Relaxed crystal structures

Na2GeS3 (Cmc21), relaxed in r2SCAN:
{"group": "Cmc2_1", "cell": {"a": 13.17, "b": 7.744, "c": 5.872}, "sites": [["Na", "8b", 0.1641, 0.1561, 0], ["Ge", "4a", 0, 0.3385, 0.5553], ["S", "4a", 0, 0.3821, 0.9408], ["S", "8b", 0.1408, 0.2033, 0.485]]}

Tl2GeS3 (Cmc21), relaxed in r2SCAN:
{"group": "Cmc2_1", "cell": {"a": 12.634, "b": 9.435, "c": 5.955}, "sites": [["Tl", "8b", 0.1468, 0.1234, 0], ["Ge", "4a", 0, 0.3718, 0.5563], ["S", "4a", 0, 0.4005, 0.9387], ["S", "8b", 0.1422, 0.25, 0.4817]]}

Tl2Ge2S5 (C2/c), relaxed in r2SCAN:
{"group": "C2/c", "cell": {"a": 15.173, "b": 15.173, "c": 8.893, "beta": 106.27}, "sites": [["Tl", "8f", 0.1374, 0.4346, 0.6085], ["Tl", "8f", 0.3294, 0.3721, 0.1125], ["Ge", "8f", 0.0672, 0.297, 0.112], ["Ge", "8f", 0.1056, 0.1284, 0.4059], ["S", "8f", 0.1224, 0.3785, 0.9645], ["S", "8f", 0.2098, 0.0487, 0.5604], ["S", "8f", 0.0425, 0.2158, 0.551], ["S", "8f", 0.1764, 0.2127, 0.2659], ["S", "4e", 0, 0.3868, 0.25], ["S", "4e", 0, 0.0404, 0.25]]}
